Relaxed structures: I4/mmm SrO2(001) on P63mc AlN(10-10)

6 cells of SrO2(001) on 5 of AlN(10-10), with [110] along [0001]; the film is strained by +3.5% and −0.4% in the plane and −0.5% along its normal. The learned potential PET-MAD placed the film on the substrate, for up to three pairs of terminations. DFT then relaxed up to 6 Å on each side of the interface, with the rest of the substrate held and the rest of the film rigid, and the same atoms of each slab alone.

The interface (70 Al, 70 N, 72 O and 36 Sr atoms), relaxed in r2SCAN+rVV10:
248
Lattice="0 4.9718 0 -15.5079 0 0 0 0 50.4" pbc="T T F"
N -12.408 3.088 6.506
N -9.306 3.088 6.506
N -6.205 3.088 6.506
N -3.103 3.088 6.506
N -0.002 3.088 6.506
Al -12.409 4.838 6.702
Al -9.308 4.838 6.702
Al -6.206 4.838 6.702
Al -3.104 4.838 6.702
Al -0.003 4.838 6.702
N -13.96 0.605 7.336
N -10.858 0.605 7.336
N -7.757 0.605 7.336
N -4.655 0.605 7.336
N -1.553 0.605 7.336
Al -13.958 2.504 7.272
Al -10.856 2.504 7.272
Al -7.755 2.504 7.272
Al -4.653 2.504 7.272
Al -1.552 2.504 7.272
N -13.958 3.065 9.146
N -10.857 3.065 9.146
N -7.755 3.065 9.146
N -4.654 3.065 9.146
N -1.552 3.065 9.146
Al -13.958 4.949 9.182
Al -10.857 4.949 9.182
Al -7.755 4.949 9.182
Al -4.654 4.949 9.182
Al -1.552 4.949 9.182
N -12.408 0.586 10.032
N -9.306 0.586 10.032
N -6.205 0.586 10.032
N -3.103 0.586 10.032
N -0.002 0.586 10.032
Al -12.407 2.49 10.028
Al -9.306 2.49 10.028
Al -6.204 2.49 10.028
Al -3.103 2.49 10.028
Al -0.001 2.49 10.028
N -12.406 3.066 11.826
N -9.305 3.066 11.826
N -6.203 3.066 11.826
N -3.102 3.066 11.826
N 0 3.066 11.826
Al -12.406 4.963 11.826
Al -9.305 4.963 11.826
Al -6.203 4.963 11.826
Al -3.102 4.963 11.826
Al 0 4.963 11.826
N -13.957 0.58 12.722
N -10.855 0.58 12.722
N -7.754 0.58 12.722
N -4.652 0.58 12.722
N -1.551 0.58 12.722
Al -13.957 2.478 12.722
Al -10.855 2.478 12.722
Al -7.754 2.478 12.722
Al -4.652 2.478 12.722
Al -1.551 2.478 12.722
N -13.957 3.066 14.513
N -10.855 3.066 14.513
N -7.754 3.066 14.513
N -4.652 3.066 14.513
N -1.551 3.066 14.513
Al -13.957 4.963 14.513
Al -10.855 4.963 14.513
Al -7.754 4.963 14.513
Al -4.652 4.963 14.513
Al -1.551 4.963 14.513
N -12.406 0.58 15.408
N -9.305 0.58 15.408
N -6.203 0.58 15.408
N -3.102 0.58 15.408
N 0 0.58 15.408
Al -12.406 2.478 15.408
Al -9.305 2.478 15.408
Al -6.203 2.478 15.408
Al -3.102 2.478 15.408
Al 0 2.478 15.408
N -12.406 3.066 17.199
N -9.305 3.066 17.199
N -6.203 3.066 17.199
N -3.102 3.066 17.199
N 0 3.066 17.199
Al -12.406 4.963 17.199
Al -9.305 4.963 17.199
Al -6.203 4.963 17.199
Al -3.102 4.963 17.199
Al 0 4.963 17.199
N -13.957 0.58 18.094
N -10.855 0.58 18.094
N -7.754 0.58 18.094
N -4.652 0.58 18.094
N -1.551 0.58 18.094
Al -13.957 2.478 18.094
Al -10.855 2.478 18.094
Al -7.754 2.478 18.094
Al -4.652 2.478 18.094
Al -1.551 2.478 18.094
Al -1.567 0 19.904
N -13.961 3.063 19.89
N -10.833 3.07 19.891
N -7.782 3.073 19.877
N -4.623 3.07 19.883
N -1.566 3.068 19.899
Al -13.963 4.964 19.887
Al -10.831 4.97 19.89
Al -7.777 4.971 19.888
Al -4.634 4.97 19.89
N -12.406 0.583 20.746
N -6.205 0.595 20.703
Al -12.381 2.471 20.734
Al -6.209 2.473 20.684
N -9.309 0.577 20.82
N -3.099 0.575 20.828
N -0.001 0.578 20.796
Al -9.3 2.474 20.831
Al -3.099 2.471 20.824
Al -0.02 2.471 20.756
N -6.207 3.115 22.427
Al -12.301 0.003 22.534
Al -6.219 0.024 22.498
N -12.367 3.095 22.526
Al -0.105 0.005 22.614
N -0.025 3.089 22.561
Al -9.3 0.024 22.706
Al -3.131 0.024 22.71
N -9.282 3.08 22.689
N -3.111 3.078 22.702
Al -13.938 2.468 23.179
N -13.936 0.581 23.319
Al -7.654 2.417 23.345
Al -4.75 2.397 23.267
N -7.708 0.61 23.418
N -4.73 0.611 23.417
N -10.883 0.605 23.471
N -1.566 0.597 23.518
Al -10.87 2.419 23.468
Al -1.522 2.414 23.496
O -13.791 1.424 24.606
O -6.361 2.829 24.889
O -0.874 2.93 25.174
O -10.879 3.03 25.211
Sr -6.425 0.266 25.634
Sr -11.796 0.23 25.977
O -3.926 0.213 26.029
Sr -1.289 0.191 26.165
O -8.755 0.273 26.305
O -11.763 2.704 26.373
O -6.491 2.718 26.404
O -1.504 2.662 26.507
Sr -14.349 2.604 26.735
Sr -9.096 2.744 26.827
Sr -3.97 2.701 26.833
O -14.382 0.091 27.126
O -9.739 0.234 27.423
O -3.479 0.193 27.457
O -11.745 0.194 29.169
O -6.554 0.201 29.159
O -1.405 0.199 29.173
O -14.293 2.641 29.179
O -8.995 2.697 29.198
O -4.075 2.683 29.197
Sr -14.311 0.158 29.597
Sr -9.169 0.206 29.853
Sr -3.958 0.198 29.884
Sr -11.756 2.679 30.055
Sr -6.559 2.686 30.063
Sr -1.343 2.678 30.063
O -11.719 0.197 30.667
O -6.55 0.197 30.667
O -1.381 0.197 30.667
O -14.304 2.682 30.667
O -9.135 2.682 30.667
O -3.965 2.682 30.667
O -14.304 0.197 32.473
O -9.135 0.197 32.473
O -3.965 0.197 32.473
O -11.719 2.683 32.473
O -6.55 2.683 32.473
O -1.381 2.683 32.473
Sr -11.719 0.197 33.222
Sr -6.55 0.197 33.222
Sr -1.381 0.197 33.222
Sr -14.304 2.683 33.222
Sr -9.134 2.683 33.222
Sr -3.965 2.683 33.222
O -14.304 0.197 33.971
O -9.135 0.197 33.971
O -3.965 0.197 33.971
O -11.719 2.682 33.971
O -6.55 2.682 33.971
O -1.381 2.682 33.971
O -11.719 0.197 35.776
O -6.55 0.197 35.776
O -1.381 0.197 35.776
O -14.304 2.683 35.776
O -9.135 2.683 35.776
O -3.965 2.683 35.776
Sr -14.304 0.197 36.525
Sr -9.134 0.197 36.525
Sr -3.965 0.197 36.525
Sr -11.719 2.683 36.525
Sr -6.55 2.683 36.525
Sr -1.381 2.683 36.525
O -11.719 0.197 37.274
O -6.55 0.197 37.274
O -1.381 0.197 37.274
O -14.304 2.682 37.274
O -9.135 2.682 37.274
O -3.965 2.682 37.274
O -14.304 0.197 39.08
O -9.135 0.197 39.08
O -3.965 0.197 39.08
O -11.719 2.683 39.08
O -6.55 2.683 39.08
O -1.381 2.683 39.08
Sr -11.737 0.198 39.82
Sr -6.568 0.198 39.82
Sr -1.399 0.198 39.82
Sr -14.322 2.684 39.82
Sr -9.153 2.684 39.82
Sr -3.983 2.684 39.82
O -14.329 0.2 40.569
O -9.16 0.2 40.569
O -3.991 0.2 40.569
O -11.745 2.686 40.569
O -6.575 2.686 40.569
O -1.406 2.686 40.569
O -11.728 0.193 42.384
O -6.558 0.193 42.384
O -1.389 0.193 42.384
O -14.312 2.679 42.384
O -9.143 2.679 42.384
O -3.974 2.679 42.384
Sr -14.319 0.192 43.096
Sr -9.15 0.192 43.096
Sr -3.981 0.192 43.096
Sr -11.735 2.678 43.096
Sr -6.565 2.678 43.096
Sr -1.396 2.678 43.096
O -11.738 0.19 43.891
O -6.569 0.19 43.891
O -1.399 0.19 43.891
O -14.323 2.676 43.891
O -9.153 2.676 43.891
O -3.984 2.676 43.891

The strained slab of I4/mmm SrO2(001) alone (72 O and 36 Sr atoms), relaxed in r2SCAN+rVV10:
108
Lattice="0 4.9718 0 -15.5079 0 0 0 0 32" pbc="T T F"
O -14.354 0.199 7.008
O -9.184 0.199 7.009
O -4.025 0.199 7.007
O -11.765 2.685 7.009
O -6.605 2.684 7.008
O -1.439 2.684 7.008
Sr -11.766 0.199 7.809
Sr -6.596 0.199 7.808
Sr -1.427 0.199 7.809
Sr -14.351 2.685 7.81
Sr -9.181 2.685 7.809
Sr -4.012 2.684 7.807
O -14.37 0.199 8.509
O -9.201 0.199 8.509
O -4.022 0.199 8.508
O -11.789 2.685 8.509
O -6.611 2.685 8.508
O -1.439 2.685 8.508
O -11.89 0.201 10.322
O -6.719 0.2 10.322
O -1.554 0.2 10.323
O -14.477 2.686 10.322
O -9.304 2.687 10.322
O -4.137 2.686 10.322
Sr -14.358 0.2 11.052
Sr -9.188 0.2 11.051
Sr -4.02 0.2 11.051
Sr -11.773 2.686 11.051
Sr -6.604 2.686 11.051
Sr -1.436 2.686 11.051
O -11.677 0.2 11.791
O -6.507 0.2 11.791
O -1.338 0.2 11.791
O -14.261 2.686 11.791
O -9.092 2.686 11.791
O -3.923 2.686 11.791
O -14.261 0.2 13.597
O -9.092 0.2 13.597
O -3.923 0.2 13.597
O -11.677 2.686 13.597
O -6.507 2.686 13.597
O -1.338 2.686 13.597
Sr -11.676 0.2 14.346
Sr -6.507 0.2 14.346
Sr -1.338 0.2 14.346
Sr -14.261 2.686 14.346
Sr -9.092 2.686 14.346
Sr -3.922 2.686 14.346
O -14.261 0.2 15.095
O -9.092 0.2 15.095
O -3.923 0.2 15.095
O -11.677 2.686 15.095
O -6.507 2.686 15.095
O -1.338 2.686 15.095
O -11.677 0.2 16.9
O -6.507 0.2 16.9
O -1.338 0.2 16.9
O -14.261 2.686 16.9
O -9.092 2.686 16.9
O -3.923 2.686 16.9
Sr -14.261 0.2 17.649
Sr -9.092 0.2 17.649
Sr -3.922 0.2 17.649
Sr -11.676 2.686 17.649
Sr -6.507 2.686 17.649
Sr -1.338 2.686 17.649
O -11.677 0.2 18.398
O -6.507 0.2 18.398
O -1.338 0.2 18.398
O -14.261 2.686 18.398
O -9.092 2.686 18.398
O -3.923 2.686 18.398
O -14.261 0.2 20.204
O -9.092 0.2 20.204
O -3.923 0.2 20.204
O -11.677 2.686 20.204
O -6.507 2.686 20.204
O -1.338 2.686 20.204
Sr -11.695 0.201 20.944
Sr -6.525 0.201 20.944
Sr -1.356 0.201 20.944
Sr -14.279 2.687 20.944
Sr -9.11 2.687 20.944
Sr -3.941 2.687 20.944
O -14.287 0.203 21.693
O -9.117 0.203 21.693
O -3.948 0.203 21.693
O -11.702 2.689 21.693
O -6.533 2.689 21.693
O -1.363 2.689 21.693
O -11.685 0.197 23.508
O -6.516 0.197 23.508
O -1.346 0.197 23.508
O -14.27 2.683 23.508
O -9.1 2.683 23.508
O -3.931 2.683 23.508
Sr -14.277 0.195 24.22
Sr -9.107 0.195 24.22
Sr -3.938 0.195 24.22
Sr -11.692 2.681 24.22
Sr -6.523 2.681 24.22
Sr -1.353 2.681 24.22
O -11.695 0.193 25.015
O -6.526 0.193 25.015
O -1.357 0.193 25.015
O -14.28 2.679 25.015
O -9.111 2.679 25.015
O -3.941 2.679 25.015
